Relaxed structures from a DFT study of the aqueous cleavage of the Mo-O bond of MoO2(OH)-OMoO2OH (a cluster model of MoO3) by HCl; 3 further explicit waters, its parts already together

They can include metastable forms and fragments. Learned potentials proposed many of the starting structures.

The reactants' complex (1 Cl, 9 H, 2 Mo and 10 O atoms, singlet), relaxed in B3LYP-D4 in a continuum of water:
22
pbc="F F F"
O -1.402 -2.083 -0.717
Mo -2.367 -0.527 -0.877
O -3.892 -0.895 -1.527
O -2.582 0.195 0.662
O -1.487 0.679 -2.016
Mo 0.092 1.696 -2.15
O 0.005 2.676 -3.534
O 1.562 0.601 -2.297
O 0.238 2.704 -0.78
Cl 3.025 -0.617 -0.003
O 1.327 1.536 1.553
O 0.529 -2.12 1.053
O -0.437 -0.047 2.315
H 2.052 0.204 -1.5
H 0.293 0.675 2.017
H -0.09 -0.923 1.943
H 1.966 0.921 1.118
H -0.644 -2.153 -0.045
H 1.379 -1.752 0.694
H 0.75 -2.961 1.487
H 0.947 2.05 0.808
H -1.265 0.141 1.798

The products' complex (1 Cl, 9 H, 2 Mo and 10 O atoms, singlet), relaxed in B3LYP-D4 in a continuum of water:
22
pbc="F F F"
O 1.514 0.601 1.65
Mo 2.59 -0.026 0.463
O 4.135 -0.237 1.146
O 2.745 1.17 -0.945
O 2.009 -1.676 -0.118
Mo -0.991 1.914 -1.675
O 0.591 2.596 -1.501
O -1.825 2.011 -0.157
O -0.831 0.258 -2.124
Cl -2.169 3.054 -3.302
O -1.883 -1.634 1.559
O -1.093 0.705 1.979
O -0.489 -2.039 -0.735
H 1.953 1.735 -1.196
H -1.405 -1.89 0.728
H 1.034 -1.849 -0.355
H -1.431 -0.286 1.841
H -1.582 -2.254 2.242
H -0.092 0.684 1.888
H -1.43 1.243 1.195
H -0.662 -2.825 -1.278
H -0.687 -1.256 -1.307

An intermediate (1 Cl, 9 H, 2 Mo and 10 O atoms, singlet), relaxed in B3LYP-D4 in a continuum of water:
22
pbc="F F F"
O -0.599 -1.725 3.474
Mo -0.722 -1.142 1.877
O -0.42 -2.439 0.793
O -2.437 -0.479 1.641
O 0.517 0.187 1.602
Mo 1.026 1.761 0.581
O 2.117 2.429 1.697
O -0.376 2.699 0.74
O -0.071 0.648 -1.11
Cl 1.951 2.923 -1.305
O 1.261 -1.732 -1.286
O -2.803 0.329 -0.842
O 2.635 0.217 -0.054
H 0.72 -2.225 -0.633
H -1.045 0.532 -1.001
H 2.275 -0.583 -0.52
H 3.354 0.553 -0.614
H 1.52 -2.359 -1.977
H 0.296 -0.231 -1.357
H -3.314 1.15 -0.941
H -3.2 -0.3 -1.467
H -2.685 -0.211 0.702

An intermediate (1 Cl, 9 H, 2 Mo and 10 O atoms, singlet), relaxed in B3LYP-D4 in a continuum of water:
22
pbc="F F F"
O -2.793 0.189 -0.027
Mo -1.783 0.286 -1.438
O -1.806 -1.227 -2.27
O -2.365 1.537 -2.469
O 0.078 0.674 -0.871
Mo 1.779 -0.449 -0.661
O 2.806 0.891 -0.692
O 1.845 -1.079 -2.226
O 1.166 0.036 1.5
Cl 3.259 -1.944 0.409
O 0.428 3.075 -0.211
O -1.216 -1.162 1.821
O 0.258 -2.132 -0.225
H -0.412 3.56 -0.281
H 1.785 -0.196 2.211
H -0.322 -2.315 -0.987
H 0.221 1.671 -0.576
H -0.347 -1.972 0.543
H 0.279 -0.321 1.773
H -1.94 -0.704 1.338
H -1.605 -1.563 2.613
H 0.684 3.145 0.724
